Relaxed structures from a DFT study of an N dangling bond (backed by two Si) near the interface of Si2N2O on Si(001)

They can include metastable forms and reference structures, such as a clean host or a free molecule. Learned potentials proposed many of the starting structures, and made any amorphous part.

A reaction's end (H9N50O25Si161, charge +1), relaxed in r2SCAN:
245
Lattice="11.5491 0 0 0 11.5491 0 -0.0578 0.2343 28.0609" pbc="T T T"
O 7.367 7.503 0.124
N 11.322 0.247 0.176
N 3.488 3.352 0.385
Si 6.539 11.504 0.628
Si 9.497 3.918 0.71
Si 1.372 0.359 0.889
Si 5.893 7.636 0.856
Si 1.363 7.784 0.912
Si 9.698 0.112 0.97
Si 5.081 3.695 0.953
Si 10.473 7.818 1.002
Si 2.058 4.045 1.133
Si 5.798 1.801 2.136
Si 9.625 5.874 2.09
Si 5.95 9.662 2.089
Si 1.892 9.825 2.052
Si 5.593 5.719 2.205
Si 9.522 2.076 2.259
Si 9.754 9.687 2.256
Si 1.67 2.11 2.426
Si 1.919 5.995 2.377
Si 3.895 9.77 3.376
Si 3.797 1.912 3.5
Si 7.648 5.816 3.453
Si 7.621 1.988 3.596
Si 11.471 5.788 3.607
Si 7.775 9.632 3.558
Si 0.088 9.761 3.622
Si 11.356 2.043 3.749
Si 3.827 5.934 3.694
Si 3.827 0.044 4.904
Si 3.828 3.887 4.884
Si 7.667 3.942 4.909
Si 7.682 7.713 4.912
Si 11.53 7.774 4.928
Si 3.861 7.905 4.921
Si 7.696 11.581 4.923
Si 11.511 0.082 5.029
Si 11.475 3.956 5.06
Si 1.925 0.072 6.309
Si 5.756 0.065 6.266
Si 1.926 3.893 6.283
Si 5.742 3.934 6.258
Si 9.539 3.933 6.343
Si 1.922 7.791 6.277
Si 5.769 7.808 6.296
Si 9.599 7.759 6.3
Si 9.575 11.598 6.343
Si 5.758 2.009 7.623
Si 1.934 5.833 7.621
Si 5.734 5.847 7.639
Si 1.921 1.995 7.666
Si 9.58 1.995 7.678
Si 9.585 5.846 7.691
Si 1.899 9.698 7.667
Si 5.763 9.724 7.669
Si 9.577 9.68 7.693
Si 3.849 2.02 9.005
Si 7.656 2.006 9.024
Si 11.528 1.999 9.005
Si 0.005 5.799 8.985
Si 3.825 5.815 9.016
Si 7.648 5.829 9.028
Si 3.833 9.715 9.024
Si 11.528 9.692 9.026
Si 7.658 9.721 9.059
Si 0.004 7.724 10.321
Si 3.829 7.755 10.333
Si -0.016 0.091 10.37
Si 3.838 0.119 10.373
Si 7.66 0.114 10.414
Si -0.007 3.899 10.4
Si 3.817 3.903 10.42
Si 7.659 3.903 10.418
Si 7.647 7.764 10.358
Si 9.615 7.722 11.639
Si 9.615 0.101 11.735
Si 1.916 0.162 11.728
Si 5.726 7.716 11.712
Si 1.918 7.755 11.689
Si 5.73 0.123 11.782
Si 1.893 3.897 11.815
Si 5.734 3.877 11.798
Si 9.613 3.889 11.765
Si 9.623 9.649 12.949
Si 1.908 9.735 12.947
Si 5.7 9.667 12.991
Si 5.751 5.81 13.119
Si 1.925 5.869 13.108
Si 9.574 5.855 13.056
Si 9.653 1.98 13.179
Si 1.891 1.996 13.261
Si 5.719 2.003 13.258
Si 7.674 9.525 14.223
Si 3.77 9.687 14.343
Si 0.007 9.818 14.282
Si 11.497 5.986 14.385
Si 7.733 1.933 14.537
Si 3.849 5.798 14.511
Si 7.684 5.766 14.473
Si 3.788 1.986 14.716
Si 11.518 2.04 14.693
Si 7.644 11.361 15.594
Si 7.591 7.73 15.748
Si 3.777 7.794 15.723
Si 11.514 7.986 15.664
Si -0.002 4.19 15.843
Si 7.824 3.886 15.905
Si 3.801 11.435 15.903
Si 11.435 11.492 15.926
Si 3.809 4.004 16.087
Si 9.555 8.204 16.924
Si 5.838 10.679 16.914
Si 1.847 7.855 17.089
Si 5.642 8.159 17.087
Si 5.9 3.675 17.236
Si 9.365 11.101 17.173
Si 9.742 4.412 17.328
Si 1.796 4.644 17.337
Si 1.82 11.1 17.265
O 9.296 0.992 17.981
N 1.679 6.301 18.027
N 1.89 9.436 17.962
N 9.094 9.576 18.044
N 6.115 2.187 18.217
H 10.119 3.326 18.253
O 5.319 7.246 18.442
O 1.49 3.494 18.474
Si 9.765 6.566 18.494
N 1.933 0.657 18.587
N 6.33 4.692 18.626
Si 6.161 0.501 18.736
N 8.253 7.149 19.101
Si 1.739 2.201 19.42
Si 8.876 1.442 19.479
Si 6.68 3.243 19.482
Si 5.517 5.964 19.456
Si 8.287 8.846 19.498
N 4.859 11.209 19.595
Si 3.316 0.332 19.717
Si 1.116 6.541 19.705
N 11.014 7.019 19.661
Si 1.639 9.441 19.68
N 7.51 0.483 19.863
N 3.384 2.041 19.937
N 8.291 3.016 19.914
H 7.907 6.673 19.932
O 6.807 9.394 19.915
N 4.133 5.103 20.006
O 0.054 9.629 19.991
N 2.1 7.902 20.33
O 10.171 1.143 20.402
N 2.488 10.62 20.583
Si 4.146 3.37 20.681
Si 10.836 8.392 20.73
O 5.732 3.033 20.782
N 1.355 5.286 20.777
Si 5.522 10.036 20.776
N 0.843 2.461 20.933
O 6.26 6.488 20.866
N 9.22 8.788 20.952
Si 3.018 5.44 21.247
N 4.72 8.611 21.428
Si 7.488 0.379 21.598
Si 10.875 2.038 21.569
Si 8.504 3.302 21.634
O 10.123 3.494 21.721
Si 1.35 3.879 21.799
Si 3.078 8.12 21.804
N 3.067 3.849 21.874
H 7.865 4.551 21.998
N 6.034 11.17 21.987
Si 5.894 7.493 22.137
O -0.024 8.204 22.187
Si 2.412 10.76 22.267
N 8.717 11.004 22.328
N 8.111 1.811 22.431
N 3.063 6.567 22.503
Si 8.677 9.326 22.489
O 3.629 11.682 22.638
H 6.014 4.506 22.711
N 7.151 8.536 22.745
O 1.069 11.402 22.847
H 5.956 3.823 22.996
N 2.57 9.238 22.98
Si 5.118 0.391 23.229
N 10.775 1.429 23.204
Si 9.154 0.749 23.387
N 5.234 2.021 23.457
N 0.821 4.278 23.45
N 5.349 6.532 23.54
H 6.721 8.967 23.566
Si 11.09 8.085 23.75
Si 0.834 1.084 23.884
N 2.208 2.113 23.948
O 7.92 6.099 23.874
N 10.522 6.505 23.928
N 9.731 9.143 23.917
Si 3.765 5.985 24.003
Si 3.955 2.6 24.264
N 3.513 4.321 24.425
Si 11.316 5.113 24.431
Si 1.93 3.651 24.64
Si 6.507 6.042 24.648
Si 2.196 9.367 24.638
Si 9.194 5.958 24.816
N 5.393 11.321 24.813
N 0.863 8.242 24.857
H 1.813 10.713 24.945
N 8.537 11.594 24.894
N 9.86 4.365 25.015
H 5.187 10.387 25.137
O 6.537 4.575 25.321
Si 9.217 10.063 25.279
N 3.17 6.774 25.431
O 0.575 0.73 25.457
O 3.451 9.289 25.742
O 6.436 7.195 25.808
N 0.602 5.585 25.913
Si 1.479 7.007 25.889
Si 5.418 1 25.999
N 4.129 2.107 25.985
N 6.872 1.982 26.157
O 8.918 6.707 26.242
O 8.114 9.234 26.154
Si 8.256 1.007 26.344
N 9.796 1.757 26.337
N 1.644 3.283 26.328
O 10.421 10.512 26.293
Si 9.757 3.451 26.444
Si 10.98 0.499 26.533
Si 6.87 3.643 26.612
Si 7.72 7.745 26.618
Si 3.539 7.94 26.651
Si 2.947 2.459 27.13
Si 0.787 4.445 27.241
N 8.373 3.9 27.38
N 1.974 7.696 27.408
O 5.453 11.697 27.433
O 5.802 4.217 27.648
N 10.792 3.976 27.708
H 10.018 8.187 27.651
O 2.396 1.052 27.807
O 4.692 8.005 27.756
N 8.146 0.303 28.006

A reaction's end (H9N50O25Si161, charge +1), relaxed in r2SCAN:
245
Lattice="11.5491 0 0 0 11.5491 0 -0.0578 0.2343 28.0609" pbc="T T T"
N 8.185 0.013 0.001
O 7.359 7.421 0.131
N 11.349 0.166 0.204
N 3.498 3.325 0.361
Si 9.493 3.908 0.689
Si 6.528 11.448 0.667
Si 1.394 0.315 0.902
Si 5.094 3.683 0.921
Si 5.894 7.603 0.866
Si 1.376 7.76 0.901
Si 9.705 0.083 0.985
Si 10.481 7.8 0.996
Si 2.071 4.017 1.127
Si 5.801 1.785 2.113
Si 9.622 5.858 2.08
Si 5.956 9.617 2.115
Si 1.911 9.789 2.063
Si 9.532 2.064 2.243
Si 5.582 5.69 2.205
Si 9.765 9.66 2.268
Si 1.681 2.085 2.422
Si 1.923 5.969 2.368
Si 7.645 5.8 3.446
Si 3.903 9.739 3.392
Si 3.808 1.901 3.493
Si 7.627 1.971 3.577
Si 11.471 5.767 3.596
Si 7.787 9.608 3.57
Si 0.099 9.739 3.625
Si 11.361 2.03 3.738
Si 3.822 5.912 3.698
Si 3.828 3.867 4.885
Si 7.667 3.922 4.897
Si 7.683 7.689 4.916
Si 11.533 7.751 4.926
Si 3.863 7.879 4.93
Si 3.833 11.58 4.899
Si 7.699 11.57 4.915
Si 11.515 0.068 5.022
Si 11.478 3.94 5.054
Si 1.928 0.065 6.303
Si 5.76 0.056 6.262
Si 1.925 3.881 6.282
Si 5.745 3.923 6.253
Si 9.538 3.921 6.333
Si 9.601 7.743 6.297
Si 1.921 7.775 6.28
Si 5.771 7.794 6.301
Si 9.577 11.589 6.336
Si 5.759 2 7.62
Si 1.933 5.82 7.621
Si 5.736 5.833 7.639
Si 1.92 1.984 7.664
Si 9.579 1.986 7.672
Si 9.584 5.832 7.686
Si 1.899 9.69 7.661
Si 5.764 9.716 7.666
Si 9.575 9.67 7.685
Si 3.848 2.017 9.002
Si 7.655 2.003 9.02
Si 11.525 1.996 9
Si 0.002 5.792 8.981
Si 3.824 5.81 9.013
Si 7.648 5.824 9.027
Si 3.831 9.712 9.019
Si 11.525 9.688 9.018
Si 7.658 9.717 9.054
Si -0.002 7.72 10.313
Si 3.827 7.751 10.327
Si -0.022 0.088 10.363
Si 3.835 0.117 10.369
Si 7.658 0.111 10.41
Si -0.012 3.895 10.396
Si 3.814 3.9 10.418
Si 7.658 3.9 10.416
Si 7.645 7.761 10.354
Si 9.611 7.724 11.634
Si 9.612 0.105 11.73
Si 1.908 0.166 11.719
Si 5.722 7.717 11.707
Si 1.911 7.757 11.679
Si 5.727 0.126 11.778
Si 1.888 3.901 11.809
Si 5.73 3.881 11.795
Si 9.61 3.893 11.763
Si 1.899 9.738 12.935
Si 9.621 9.652 12.942
Si 5.693 9.67 12.986
Si 5.748 5.814 13.117
Si 1.916 5.875 13.101
Si 9.57 5.859 13.055
Si 9.651 1.985 13.175
Si 1.881 2.001 13.252
Si 5.713 2.009 13.254
Si 7.67 9.531 14.213
Si 3.757 9.695 14.331
Si 0.003 9.829 14.275
Si 11.493 6.002 14.384
Si 7.73 1.945 14.53
Si 3.838 5.81 14.501
Si 7.68 5.771 14.475
Si 3.775 1.995 14.704
Si 11.514 2.056 14.693
Si 7.644 11.371 15.576
Si 7.593 7.74 15.743
Si 3.764 7.806 15.714
Si 11.511 8.004 15.664
Si -0.015 4.21 15.846
Si 7.819 3.89 15.912
Si 3.786 11.445 15.89
Si 11.433 11.506 15.919
Si 3.784 4.016 16.07
Si 9.551 8.228 16.922
Si 5.827 10.693 16.882
Si 1.842 7.876 17.094
Si 5.637 8.182 17.063
Si 5.868 3.68 17.208
Si 9.362 11.13 17.158
Si 9.736 4.437 17.344
Si 1.781 4.668 17.34
Si 1.812 11.113 17.267
O 9.291 1.031 17.947
N 1.665 6.326 18.036
N 1.895 9.455 17.975
N 9.097 9.607 18.035
N 6.058 2.2 18.219
H 10.145 3.359 18.265
O 5.305 7.282 18.425
O 1.486 3.513 18.475
Si 9.768 6.606 18.505
N 1.922 0.67 18.593
N 6.279 4.712 18.589
Si 6.155 0.505 18.706
N 8.266 7.197 19.119
Si 8.853 1.471 19.446
Si 1.716 2.218 19.423
Si 5.488 5.99 19.423
Si 6.635 3.272 19.458
Si 8.298 8.895 19.5
N 4.851 11.216 19.564
Si 3.317 0.358 19.704
Si 1.105 6.582 19.714
N 11.011 7.084 19.67
Si 1.66 9.47 19.696
N 7.514 0.464 19.813
N 8.253 3.052 19.844
N 3.37 2.066 19.937
H 7.893 6.717 19.935
O 6.796 9.394 19.901
N 4.093 5.151 19.987
O 0.083 9.682 20.017
N 2.11 7.927 20.347
O 10.136 1.181 20.384
Si 4.115 3.423 20.647
N 2.524 10.646 20.603
Si 10.832 8.46 20.744
Si 5.507 10.026 20.739
O 5.71 3.132 20.799
N 1.332 5.323 20.786
O 6.265 6.489 20.82
N 0.806 2.491 20.924
N 9.226 8.908 20.956
Si 2.994 5.478 21.248
N 4.735 8.599 21.427
Si 7.514 0.367 21.558
Si 10.829 2.058 21.576
Si 8.431 3.327 21.567
O 10.044 3.512 21.708
Si 1.333 3.899 21.783
Si 3.09 8.139 21.82
N 3.055 3.879 21.864
N 6.025 11.165 21.942
H 7.736 4.55 21.957
Si 5.928 7.471 22.112
O -0.031 8.227 22.197
N 7.959 1.852 22.298
Si 2.426 10.794 22.284
N 8.684 11.098 22.449
N 3.061 6.587 22.521
Si 8.681 9.413 22.522
O 3.62 0.206 22.69
N 7.186 8.499 22.749
O 1.077 11.41 22.86
N 2.612 9.274 22.994
Si 5.144 0.337 23.192
N 10.765 1.455 23.179
N 5.179 2.045 23.38
H 6.052 2.556 23.351
N 0.823 4.285 23.433
N 5.395 6.393 23.469
Si 8.989 1.016 23.574
H 6.812 8.784 23.656
Si 11.086 8.095 23.761
Si 0.774 1.098 23.87
O 7.955 6.029 23.884
N 9.729 9.142 23.937
N 2.198 2.119 23.957
Si 3.786 5.973 23.993
N 10.536 6.51 23.952
Si 3.879 2.598 24.295
H 8.749 2.235 24.425
N 3.505 4.311 24.44
Si 11.336 5.118 24.428
Si 6.529 5.942 24.619
Si 2.202 9.383 24.649
Si 1.898 3.67 24.653
Si 9.223 5.923 24.838
N 0.887 8.235 24.848
N 5.39 11.358 24.794
N 9.919 4.353 25.038
H 1.803 10.721 24.969
N 8.464 11.515 24.992
H 5.275 10.395 25.077
O 6.526 4.438 25.233
Si 9.195 10.026 25.314
O 0.535 0.724 25.447
N 3.219 6.787 25.414
O 3.464 9.303 25.748
O 6.439 7.074 25.799
N 0.679 5.555 25.887
Si 1.52 7.001 25.87
N 4.122 2.058 25.971
Si 5.404 0.943 26.078
N 6.833 1.925 26.243
O 8.102 9.143 26.165
N 1.633 3.246 26.331
O 8.925 6.641 26.27
O 10.425 10.453 26.319
Si 8.246 0.954 26.397
Si 9.769 3.396 26.436
N 9.797 1.694 26.485
Si 10.982 0.438 26.56
Si 6.868 3.604 26.605
Si 7.71 7.66 26.625
Si 3.565 7.947 26.646
Si 2.934 2.427 27.129
Si 0.793 4.428 27.242
N 8.374 3.88 27.351
N 2.001 7.679 27.398
O 5.43 11.595 27.463
O 5.801 4.247 27.609
H 10.016 8.171 27.649
N 10.793 3.977 27.698
O 4.72 8.016 27.745
O 2.407 1.014 27.804

A reaction's end (H9N50O25Si161, charge +1), relaxed in r2SCAN:
245
Lattice="11.5491 0 0 0 11.5491 0 -0.0578 0.2343 28.0609" pbc="T T T"
O 7.36 7.483 0.102
N 11.324 0.246 0.171
N 3.493 3.347 0.385
Si 6.538 11.489 0.626
Si 9.498 3.93 0.717
Si 1.374 0.359 0.883
Si 5.901 7.625 0.859
Si 1.378 7.788 0.906
Si 9.699 0.111 0.965
Si 5.071 3.679 1.003
Si 10.483 7.822 0.997
Si 2.066 4.044 1.137
Si 9.624 5.884 2.092
Si 5.958 9.652 2.093
Si 1.896 9.827 2.053
Si 5.787 1.776 2.156
Si 5.586 5.719 2.225
Si 9.514 2.075 2.256
Si 9.76 9.688 2.255
Si 1.668 2.107 2.425
Si 1.922 5.997 2.376
Si 3.898 9.767 3.377
Si 3.787 1.903 3.512
Si 7.648 5.818 3.459
Si 7.618 1.98 3.601
Si 11.472 5.79 3.605
Si 7.781 9.629 3.561
Si 0.091 9.761 3.622
Si 11.35 2.042 3.745
Si 3.82 5.939 3.708
Si 3.824 3.885 4.888
Si 7.665 3.938 4.909
Si 7.682 7.712 4.917
Si 11.529 7.775 4.929
Si 3.857 7.908 4.93
Si 3.822 11.585 4.913
Si 7.696 11.577 4.927
Si 11.509 0.082 5.029
Si 11.473 3.956 5.056
Si 1.919 0.068 6.313
Si 5.755 0.062 6.269
Si 1.921 3.891 6.284
Si 5.74 3.933 6.258
Si 9.537 3.93 6.342
Si 1.917 7.792 6.282
Si 5.767 7.808 6.3
Si 9.599 7.758 6.302
Si 9.574 11.595 6.346
Si 5.756 2.008 7.623
Si 1.93 5.831 7.621
Si 5.732 5.845 7.64
Si 1.918 1.993 7.667
Si 9.578 1.994 7.678
Si 9.582 5.844 7.69
Si 1.893 9.696 7.673
Si 5.761 9.722 7.673
Si 9.574 9.677 7.695
Si 3.846 2.019 9.004
Si 7.654 2.005 9.024
Si 11.525 1.997 9.005
Si 0.001 5.795 8.985
Si 3.821 5.813 9.016
Si 7.645 5.827 9.029
Si 3.829 9.713 9.025
Si 11.523 9.689 9.03
Si 7.656 9.719 9.061
Si -0.003 7.719 10.322
Si 3.824 7.752 10.333
Si -0.022 0.089 10.369
Si 3.834 0.118 10.372
Si 7.657 0.113 10.414
Si -0.012 3.897 10.399
Si 3.813 3.901 10.42
Si 7.656 3.901 10.418
Si 7.644 7.762 10.359
Si 9.61 7.717 11.641
Si 9.612 0.099 11.734
Si 1.91 0.161 11.723
Si 5.721 7.712 11.711
Si 1.912 7.751 11.687
Si 5.726 0.121 11.78
Si 1.888 3.895 11.813
Si 5.73 3.875 11.797
Si 9.609 3.887 11.765
Si 9.621 9.646 12.948
Si 1.901 9.733 12.94
Si 5.694 9.665 12.988
Si 5.747 5.808 13.119
Si 1.917 5.866 13.106
Si 9.569 5.85 13.059
Si 9.65 1.977 13.178
Si 1.883 1.993 13.256
Si 5.714 2 13.256
Si 7.67 9.518 14.216
Si 3.761 9.686 14.336
Si 0.005 9.819 14.28
Si 11.493 5.984 14.388
Si 7.729 1.927 14.533
Si 3.841 5.796 14.507
Si 7.678 5.758 14.477
Si 3.779 1.983 14.709
Si 11.514 2.038 14.694
Si 7.639 11.353 15.586
Si 7.59 7.726 15.745
Si 3.768 7.794 15.715
Si 11.514 7.987 15.662
Si -0.005 4.187 15.846
Si 7.817 3.873 15.909
Si 3.788 11.434 15.897
Si 11.431 11.491 15.927
Si 3.796 3.999 16.077
Si 9.554 8.206 16.918
Si 5.825 10.674 16.895
Si 1.845 7.86 17.09
Si 5.636 8.159 17.072
Si 5.88 3.658 17.224
Si 9.358 11.1 17.168
Si 9.738 4.406 17.33
Si 1.794 4.646 17.339
Si 1.814 11.105 17.271
O 9.288 1.003 17.955
N 1.682 6.304 18.027
N 1.886 9.44 17.967
N 9.091 9.574 18.043
N 6.075 2.178 18.228
H 10.121 3.331 18.264
O 5.306 7.248 18.427
O 1.495 3.501 18.482
Si 9.77 6.564 18.483
N 1.933 0.667 18.592
N 6.3 4.686 18.603
Si 6.151 0.484 18.72
N 8.25 7.139 19.077
Si 1.732 2.21 19.433
Si 5.495 5.959 19.432
Si 8.863 1.445 19.455
Si 6.647 3.247 19.477
Si 8.285 8.831 19.494
N 4.854 11.197 19.589
Si 3.316 0.336 19.721
Si 1.117 6.547 19.703
N 11.017 7.023 19.652
Si 1.637 9.445 19.686
N 7.518 0.445 19.82
N 8.256 3.009 19.895
H 7.892 6.657 19.898
O 6.805 9.374 19.922
N 3.377 2.044 19.962
N 4.11 5.115 20.002
O 0.051 9.632 19.996
N 2.099 7.907 20.336
O 10.171 1.169 20.369
N 2.492 10.621 20.585
Si 4.135 3.382 20.697
Si 10.838 8.389 20.73
O 5.729 3.093 20.811
N 1.343 5.301 20.788
O 6.271 6.468 20.826
Si 5.512 10.016 20.771
N 0.816 2.489 20.938
N 9.215 8.748 20.949
Si 3.006 5.456 21.251
N 4.728 8.581 21.426
Si 7.506 0.304 21.548
Si 10.84 2.064 21.56
Si 8.433 3.26 21.624
O 10.047 3.501 21.738
Si 1.342 3.894 21.808
Si 3.08 8.124 21.812
N 3.058 3.867 21.883
H 7.685 4.438 22.034
N 6.036 11.148 21.976
Si 5.902 7.441 22.112
O -0.022 8.216 22.192
N 8.115 1.723 22.34
Si 2.431 10.777 22.268
N 8.724 10.944 22.314
N 3.053 6.575 22.516
Si 8.677 9.273 22.493
O 3.645 11.716 22.616
N 7.164 8.46 22.755
O 1.077 11.401 22.843
N 2.6 9.258 22.985
Si 5.141 0.437 23.202
N 10.761 1.421 23.182
Si 9.148 0.713 23.351
N 5.258 2.079 23.413
N 0.819 4.281 23.459
N 5.375 6.4 23.474
H 6.749 8.846 23.605
Si 11.105 8.099 23.76
Si 0.827 1.088 23.867
N 2.21 2.108 23.941
O 7.936 5.994 23.905
N 10.539 6.52 23.942
N 9.726 9.13 23.933
Si 3.772 5.967 23.997
H 7.568 3.042 24.095
Si 3.975 2.62 24.249
H 8.225 3.363 24.212
N 3.499 4.319 24.435
Si 11.351 5.141 24.452
Si 1.927 3.634 24.642
Si 6.507 6.012 24.645
Si 2.219 9.388 24.641
Si 9.222 5.961 24.839
N 5.402 11.365 24.79
N 0.887 8.259 24.857
H 1.837 10.735 24.949
N 8.533 11.607 24.881
N 9.925 4.396 25.065
H 5.221 10.416 25.086
Si 9.207 10.073 25.277
O 0.559 0.733 25.439
O 6.417 4.598 25.401
N 3.205 6.794 25.419
O 6.441 7.239 25.732
O 3.476 9.309 25.742
N 0.641 5.605 25.929
Si 1.512 7.025 25.888
Si 5.409 0.998 26.02
N 4.13 2.112 25.977
N 6.853 1.982 26.21
O 8.914 6.735 26.24
O 8.096 9.26 26.157
Si 8.252 1.014 26.343
N 9.792 1.763 26.345
N 1.636 3.277 26.331
O 10.412 10.519 26.291
Si 10.977 0.503 26.528
Si 9.779 3.455 26.464
Si 7.705 7.764 26.595
Si 3.567 7.956 26.644
Si 6.859 3.648 26.652
Si 2.947 2.46 27.126
Si 0.798 4.453 27.249
N 8.386 3.918 27.372
N 2.003 7.713 27.405
O 5.441 11.668 27.435
H 10.021 8.193 27.648
N 10.807 3.979 27.733
O 5.848 4.216 27.742
O 2.4 1.05 27.801
O 4.715 8.01 27.75
N 8.145 0.294 28.002

A reaction's end (H9N50O25Si161, charge +1), relaxed in r2SCAN:
245
Lattice="11.5491 0 0 0 11.5491 0 -0.0578 0.2343 28.0609" pbc="T T T"
O 7.364 7.484 0.129
N 11.329 0.207 0.173
N 3.507 3.339 0.345
Si 9.527 3.91 0.75
Si 6.533 11.47 0.694
Si 1.387 0.323 0.898
Si 5.098 3.72 0.916
Si 5.885 7.643 0.874
Si 1.366 7.769 0.911
Si 9.705 0.079 0.998
Si 10.481 7.81 0.996
Si 2.081 4.024 1.143
Si 1.902 9.805 2.045
Si 5.825 1.823 2.092
Si 9.629 5.876 2.089
Si 5.957 9.643 2.12
Si 5.582 5.719 2.187
Si 9.533 2.05 2.255
Si 9.759 9.665 2.269
Si 1.675 2.083 2.408
Si 1.923 5.982 2.366
Si 7.645 5.814 3.446
Si 3.894 9.757 3.389
Si 3.813 1.924 3.477
Si 7.627 1.992 3.59
Si 11.479 5.777 3.606
Si 7.787 9.615 3.581
Si 0.098 9.746 3.625
Si 11.368 2.042 3.745
Si 3.824 5.929 3.694
Si 3.832 0.053 4.882
Si 3.834 3.882 4.869
Si 7.671 3.939 4.897
Si 7.682 7.7 4.919
Si 11.537 7.766 4.925
Si 3.867 7.896 4.921
Si 7.698 11.584 4.912
Si 11.515 0.076 5.016
Si 11.476 3.947 5.051
Si 5.743 3.938 6.249
Si 1.93 0.077 6.295
Si 5.758 0.064 6.257
Si 1.929 3.895 6.271
Si 9.541 3.937 6.337
Si 9.605 7.748 6.301
Si 1.926 7.785 6.278
Si 5.769 7.801 6.304
Si 9.579 11.598 6.334
Si 5.761 2.011 7.609
Si 1.94 5.826 7.614
Si 5.734 5.84 7.639
Si 1.922 1.999 7.653
Si 9.579 1.997 7.666
Si 9.586 5.84 7.692
Si 1.901 9.702 7.655
Si 5.761 9.726 7.663
Si 9.575 9.678 7.684
Si 3.847 2.025 8.994
Si 7.655 2.008 9.013
Si 11.529 2.003 8.995
Si 0.011 5.801 8.982
Si 3.822 5.817 9.016
Si 7.648 5.834 9.028
Si -0.019 9.693 9.018
Si 3.83 9.717 9.02
Si 7.656 9.723 9.053
Si 0.004 7.724 10.319
Si 3.824 7.755 10.331
Si -0.019 0.096 10.361
Si 3.836 0.128 10.365
Si 7.658 0.121 10.406
Si -0.006 3.9 10.398
Si 3.817 3.905 10.418
Si 7.659 3.903 10.412
Si 7.641 7.765 10.356
Si 9.61 7.73 11.631
Si 9.612 0.108 11.723
Si 1.911 0.166 11.72
Si 5.718 7.726 11.708
Si 1.915 7.76 11.692
Si 5.726 0.13 11.772
Si 1.892 3.9 11.814
Si 5.733 3.883 11.792
Si 9.61 3.895 11.761
Si 1.903 9.744 12.95
Si 9.622 9.657 12.94
Si 5.693 9.678 12.984
Si 5.744 5.816 13.115
Si 1.919 5.873 13.114
Si 9.57 5.862 13.054
Si 9.653 1.983 13.175
Si 1.887 1.998 13.259
Si 5.718 2.012 13.255
Si 7.666 9.546 14.2
Si 3.77 9.7 14.335
Si -0.005 9.824 14.272
Si 11.487 5.993 14.383
Si 7.732 1.942 14.526
Si 3.848 5.802 14.509
Si 7.675 5.78 14.468
Si 3.786 1.988 14.706
Si 11.512 2.039 14.686
Si 7.658 11.371 15.59
Si 3.774 7.806 15.716
Si 7.598 7.754 15.728
Si -0.026 7.998 15.661
Si -0.008 4.189 15.84
Si 7.819 3.892 15.902
Si 3.79 11.446 15.906
Si 11.429 11.492 15.931
Si 3.801 4.003 16.087
Si 9.554 8.225 16.905
Si 5.843 10.699 16.887
Si 1.85 7.867 17.073
Si 5.649 8.188 17.051
Si 5.894 3.675 17.222
Si 1.814 11.101 17.242
Si 9.363 11.121 17.164
Si 9.734 4.419 17.32
Si 1.786 4.645 17.315
O 9.289 1.015 17.997
N 1.683 6.304 18.024
N 1.896 9.446 17.976
N 9.099 9.593 18.058
N 6.085 2.201 18.272
H 10.07 3.355 18.291
O 5.324 7.288 18.433
O 1.462 3.513 18.487
Si 9.763 6.582 18.456
N 1.91 0.656 18.593
N 6.3 4.697 18.632
Si 6.16 0.5 18.717
N 8.254 7.152 19.096
Si 1.703 2.203 19.395
Si 5.499 5.993 19.408
Si 8.853 1.464 19.479
Si 6.64 3.27 19.508
Si 8.298 8.849 19.477
N 11.018 7.044 19.641
N 4.858 11.233 19.609
Si 3.307 0.351 19.686
Si 1.111 6.555 19.671
Si 1.651 9.459 19.677
N 7.504 0.48 19.872
N 3.359 2.067 19.918
H 7.927 6.671 19.928
O 6.818 9.395 19.949
N 8.235 3.02 19.98
N 4.089 5.162 19.971
O 0.076 9.657 20.04
N 2.107 7.913 20.337
O 10.124 1.173 20.445
Si 4.082 3.445 20.584
N 2.521 10.637 20.595
Si 10.846 8.395 20.719
Si 5.509 10.034 20.746
O 5.673 3.131 20.846
N 1.336 5.316 20.784
O 6.253 6.471 20.836
N 0.81 2.482 20.936
N 9.225 8.775 20.948
Si 2.992 5.485 21.238
N 4.727 8.609 21.439
Si 7.511 0.334 21.585
Si 10.849 2.063 21.594
Si 8.445 3.258 21.688
O 10.053 3.498 21.797
Si 1.344 3.898 21.772
Si 3.07 8.142 21.801
N 3.07 3.877 21.858
N 6.033 11.16 21.995
H 7.686 4.42 22.139
Si 5.904 7.471 22.089
O -0.022 8.178 22.186
Si 2.43 10.794 22.267
N 8.718 10.967 22.342
N 8.053 1.764 22.486
N 3.058 6.59 22.516
Si 8.689 9.284 22.482
H 5.482 2.588 22.621
O 3.628 0.204 22.694
N 7.167 8.466 22.764
O 1.083 11.43 22.841
N 2.595 9.275 22.982
Si 5.142 0.348 23.226
N 10.748 1.417 23.221
Si 9.136 0.706 23.413
N 0.813 4.26 23.425
N 5.243 2.086 23.471
N 5.374 6.386 23.466
H 6.74 8.891 23.591
Si 11.1 8.066 23.743
Si 0.8 1.076 23.898
O 7.95 5.986 23.908
N 10.526 6.488 23.942
N 9.734 9.113 23.917
N 2.183 2.123 23.971
Si 3.754 5.977 23.992
Si 3.845 2.591 24.307
N 3.494 4.31 24.439
Si 11.323 5.091 24.413
H 6.344 3.617 24.475
Si 6.516 5.987 24.587
Si 2.188 9.363 24.635
Si 1.878 3.683 24.678
N 0.883 8.21 24.84
N 5.372 11.366 24.822
Si 9.234 5.927 24.857
N 8.504 11.546 24.908
N 9.884 4.333 25.028
H 1.776 10.695 24.956
H 5.032 10.454 25.109
O 6.496 4.327 25.152
Si 9.184 10.007 25.28
N 3.214 6.787 25.412
O 0.551 0.69 25.456
O 3.461 9.299 25.722
N 0.684 5.523 25.862
O 6.451 6.933 25.88
Si 1.515 6.983 25.877
N 4.127 2.069 25.97
Si 5.395 0.947 26.101
O 8.032 9.135 26.064
N 6.857 1.918 26.179
N 9.784 1.716 26.335
N 1.627 3.232 26.339
O 8.946 6.67 26.269
O 10.38 10.466 26.296
Si 8.261 0.935 26.385
Si 9.777 3.408 26.457
Si 10.971 0.448 26.555
Si 7.713 7.665 26.642
Si 6.892 3.529 26.717
Si 3.551 7.955 26.653
Si 2.935 2.428 27.15
Si 0.804 4.421 27.263
N 8.381 3.881 27.375
N 1.992 7.677 27.39
O 5.766 4.269 27.538
O 5.431 11.631 27.478
H 10.01 8.202 27.649
N 10.794 3.976 27.698
O 4.738 8.042 27.709
O 2.409 1.006 27.787
N 8.136 0.256 28.015
